Relaxed surfaces of Sc5TiN6 (C2/m)

Miller indices refer to the conventional cell with roughly a = 5.5 Å, b = 9.5 Å, c = 5.5 Å, beta = 109.5°. A slab's termination, or an adsorbate's site, needn't be the most stable one. Unless it was free, the lattice is the bulk crystal's, which may come from another functional.

A (131) slab (24 N, 20 Sc and 4 Ti atoms), relaxed in RPBE:
48
Lattice="7.0975 0 0 2.839 8.5193 0 0 0 21.755" pbc="T T F"
N 0.724 2.135 7.489
N 3.575 3.632 7.525
N 6.306 5.004 7.536
N 2.217 6.354 7.518
N 4.95 7.732 7.53
N 4.957 0.706 7.607
Sc 2.836 1.424 7.561
Sc 5.678 2.869 7.557
Sc 1.458 4.269 7.56
Sc 7.06 7.083 7.565
Sc 2.851 8.495 7.557
Ti 4.256 5.676 7.722
N 7.043 0.021 9.732
Ti 4.975 0.714 9.708
N 2.89 1.402 9.723
Sc 7.803 2.135 9.747
N 5.666 2.784 9.734
N 4.261 5.679 9.699
N 7.112 7.149 9.731
Sc 3.541 3.531 9.77
N 8.515 4.259 9.781
Sc 6.412 4.957 9.774
Sc 9.208 6.392 9.767
Sc 4.976 7.828 9.762
Sc 7.074 0.013 11.981
N 4.971 0.711 11.974
Sc 2.847 1.438 11.985
N 7.82 2.185 12.021
Sc 5.683 2.834 12.008
N 3.499 3.567 12.032
Ti 8.511 4.256 12.047
N 6.443 4.949 12.023
Sc 4.251 5.661 11.993
N 2.116 6.339 12.024
Sc 7.117 7.097 11.988
N 4.966 7.81 12.056
Ti 4.972 7.813 14.033
N 1.432 4.264 14.148
Sc 4.93 0.701 14.195
N 2.814 1.338 14.23
Sc 0.71 2.101 14.198
Sc 3.553 3.546 14.194
Sc 6.377 4.994 14.198
N 4.278 5.757 14.225
Sc 2.167 6.406 14.19
N 7.01 7.135 14.237
N 2.921 8.485 14.219
N 5.664 2.834 14.266

A (131) slab with N added as an adsorbate (25 N, 20 Sc and 4 Ti atoms), relaxed in RPBE with the first 24 atoms held:
49
Lattice="7.0975 0 0 2.839 8.5193 0 0 0 21.755" pbc="T T F"
N 0.724 2.135 6.239
Sc 2.836 1.424 6.311
Sc 5.678 2.869 6.307
N 3.575 3.632 6.275
Sc 1.458 4.269 6.31
N 6.306 5.004 6.286
N 2.217 6.354 6.268
Sc 7.06 7.083 6.315
N 4.95 7.732 6.28
Sc 2.851 8.495 6.307
N 4.957 0.706 6.357
Ti 4.256 5.676 6.472
N 4.261 5.679 8.449
N 7.043 0.021 8.482
Ti 4.975 0.714 8.458
N 2.89 1.402 8.473
Sc 7.803 2.135 8.497
N 5.666 2.784 8.484
Sc 3.541 3.531 8.52
N 8.515 4.259 8.531
Sc 6.412 4.957 8.524
Sc 9.208 6.392 8.517
N 7.112 7.149 8.481
Sc 4.976 7.828 8.512
Sc 7.073 0.015 10.74
N 4.971 0.712 10.727
Sc 2.845 1.447 10.735
Sc 7.123 7.09 10.74
N 7.807 2.162 10.756
Sc 5.683 2.84 10.772
N 3.518 3.56 10.769
Ti 8.507 4.254 10.813
N 6.419 4.957 10.756
Sc 4.251 5.656 10.76
N 2.127 6.365 10.76
N 4.968 7.811 10.812
N 1.42 4.262 12.691
Ti 4.994 7.823 12.78
Sc 4.928 0.698 12.943
N 2.809 1.324 12.965
Sc 0.702 2.085 13.014
N 5.644 2.836 13.011
Sc 3.559 3.539 13.008
Sc 6.367 5.005 13.01
N 4.291 5.757 12.966
Sc 2.187 6.416 13.008
N 6.999 7.142 12.972
N 2.911 8.487 12.989
N 1.463 4.271 14.04

A (131) slab with N added as an adsorbate (25 N, 20 Sc and 4 Ti atoms), relaxed in RPBE with the first 24 atoms held:
49
Lattice="7.0975 0 0 2.839 8.5193 0 0 0 21.755" pbc="T T F"
N 0.724 2.135 6.239
Sc 2.836 1.424 6.311
Sc 5.678 2.869 6.307
N 3.575 3.632 6.275
Sc 1.458 4.269 6.31
N 6.306 5.004 6.286
N 2.217 6.354 6.268
Sc 7.06 7.083 6.315
N 4.95 7.732 6.28
Sc 2.851 8.495 6.307
N 4.957 0.706 6.357
Ti 4.256 5.676 6.472
N 4.261 5.679 8.449
N 7.043 0.021 8.482
Ti 4.975 0.714 8.458
N 2.89 1.402 8.473
Sc 7.803 2.135 8.497
N 5.666 2.784 8.484
Sc 3.541 3.531 8.52
N 8.515 4.259 8.531
Sc 6.412 4.957 8.524
Sc 9.208 6.392 8.517
N 7.112 7.149 8.481
Sc 4.976 7.828 8.512
Sc 7.091 0.001 10.737
N 4.959 0.714 10.705
Sc 2.83 1.426 10.741
Sc 4.256 5.677 10.749
N 7.828 2.203 10.76
Sc 5.693 2.828 10.752
N 3.501 3.571 10.774
Ti 8.513 4.262 10.804
N 6.446 4.95 10.779
N 2.107 6.32 10.768
Sc 7.104 7.104 10.752
N 4.971 7.802 10.77
N 2.873 8.502 12.774
N 2.848 1.376 12.946
Sc 3.567 3.552 12.927
N 1.432 4.267 12.908
N 4.285 5.721 12.948
Ti 4.959 7.792 12.9
Sc 4.878 0.726 12.954
Sc 0.729 2.107 13.015
N 5.672 2.83 13.013
Sc 6.38 4.984 12.952
Sc 2.181 6.391 13.013
N 6.994 7.142 13.011
N 3.309 8.354 14.074

A (10-1) slab (24 N, 20 Sc and 4 Ti atoms), relaxed in RPBE:
48
Lattice="6.3474 0 0 0 9.5241 0 0 0 21.7597" pbc="T T F"
N 3.156 0 7.487
N 3.233 3.24 7.536
N 6.292 3.236 7.523
N 3.233 6.284 7.536
N 6.292 6.288 7.523
N 0.014 0 7.602
Sc 1.588 1.581 7.563
Sc 4.761 1.616 7.56
Sc 1.586 4.762 7.569
Sc 1.588 7.943 7.563
Sc 4.761 7.908 7.56
Ti 4.757 4.762 7.718
Sc 3.179 0 9.737
Ti 6.339 0 9.724
N 4.8 1.543 9.736
N 1.555 1.553 9.726
N 4.758 4.762 9.696
N 1.555 7.971 9.726
N 4.8 7.981 9.736
Sc 0.017 3.168 9.769
Sc 3.157 3.168 9.774
N 1.591 4.762 9.798
Sc 0.017 6.356 9.769
Sc 3.157 6.356 9.774
N 6.346 0 11.962
Sc 1.572 1.594 11.991
Sc 4.78 1.594 11.986
N 0.035 3.209 12.034
N 3.137 3.219 12.024
Ti 1.598 4.762 12.035
Sc 4.758 4.762 12.022
N 0.035 6.315 12.034
N 3.137 6.305 12.024
Sc 1.572 7.93 11.991
Sc 4.78 7.93 11.986
N 3.179 0 12.064
Ti 3.18 0 14.042
Sc 0.004 0 14.191
N 1.645 1.526 14.237
N 4.704 1.522 14.224
Sc 3.176 3.146 14.199
Sc 0.001 3.181 14.197
N 1.575 4.762 14.158
Sc 0.001 6.343 14.197
Sc 3.176 6.378 14.199
N 1.645 7.998 14.237
N 4.704 8.002 14.224
N 4.781 4.762 14.272

A (10-1) slab with N added as an adsorbate (25 N, 20 Sc and 4 Ti atoms), relaxed in RPBE with the first 24 atoms held:
49
Lattice="6.3474 0 0 0 9.5241 0 0 0 21.7597" pbc="T T F"
N 3.156 0 6.237
Sc 1.588 1.581 6.313
Sc 4.761 1.616 6.31
N 3.233 3.24 6.286
N 6.292 3.236 6.273
Sc 1.586 4.762 6.319
N 3.233 6.284 6.286
N 6.292 6.288 6.273
Sc 1.588 7.943 6.313
Sc 4.761 7.908 6.31
N 0.014 0 6.352
Ti 4.757 4.762 6.468
N 4.758 4.762 8.446
Sc 3.179 0 8.487
Ti 6.339 0 8.474
N 4.8 1.543 8.486
N 1.555 1.553 8.476
Sc 0.017 3.168 8.519
Sc 3.157 3.168 8.524
N 1.591 4.762 8.548
Sc 0.017 6.356 8.519
Sc 3.157 6.356 8.524
N 1.555 7.971 8.476
N 4.8 7.981 8.486
N 6.342 0 10.717
Sc 1.572 1.601 10.746
Sc 4.78 1.608 10.749
Sc 1.572 7.923 10.746
Sc 4.78 7.916 10.75
N 3.177 0 10.828
N 0.02 3.193 10.775
N 3.155 3.201 10.762
Ti 1.595 4.762 10.814
Sc 4.757 4.762 10.796
N 0.02 6.331 10.775
N 3.155 6.323 10.762
N 1.588 4.762 12.694
Ti 3.146 0 12.796
Sc 6.342 0 12.946
N 1.656 1.509 12.975
N 4.718 1.546 12.994
Sc 3.185 3.136 13.017
Sc 6.34 3.179 13.018
N 4.779 4.762 12.995
Sc 6.34 6.345 13.018
Sc 3.185 6.388 13.017
N 1.656 8.014 12.975
N 4.718 7.978 12.994
N 1.552 4.762 14.05

A (10-1) slab with N added as an adsorbate (25 N, 20 Sc and 4 Ti atoms), relaxed in RPBE with the first 24 atoms held:
49
Lattice="6.3474 0 0 0 9.5241 0 0 0 21.7597" pbc="T T F"
N 3.156 0 6.237
Sc 1.588 1.581 6.313
Sc 4.761 1.616 6.31
N 3.233 3.24 6.286
N 6.292 3.236 6.273
Sc 1.586 4.762 6.319
N 3.233 6.284 6.286
N 6.292 6.288 6.273
Sc 1.588 7.943 6.313
Sc 4.761 7.908 6.31
N 0.014 0 6.352
Ti 4.757 4.762 6.468
N 4.758 4.762 8.446
Sc 3.179 0 8.487
Ti 6.339 0 8.474
N 4.8 1.543 8.486
N 1.555 1.553 8.476
Sc 0.017 3.168 8.519
Sc 3.157 3.168 8.524
N 1.591 4.762 8.548
Sc 0.017 6.356 8.519
Sc 3.157 6.356 8.524
N 1.555 7.971 8.476
N 4.8 7.981 8.486
Sc 4.759 1.571 10.74
Sc 4.769 7.952 10.748
N 6.346 9.516 10.685
Sc 1.581 1.579 10.76
N 0.051 3.229 10.776
N 3.125 3.232 10.767
Ti 1.618 4.755 10.78
Sc 4.76 4.761 10.773
N 0.041 6.317 10.781
N 3.135 6.303 10.775
Sc 1.576 7.956 10.757
N 3.167 9.523 10.782
N 4.743 1.565 12.792
Ti 3.167 0.014 12.922
Sc 0.049 3.223 12.935
N 1.592 4.758 12.904
Sc 6.343 6.358 12.941
N 4.729 7.946 12.943
N 1.597 1.541 12.964
Sc 3.175 3.141 13.018
N 4.786 4.758 13.019
Sc 3.186 6.376 12.955
N 1.649 8.01 13.017
Sc 6.327 9.517 13.039
N 4.411 1.192 14.087
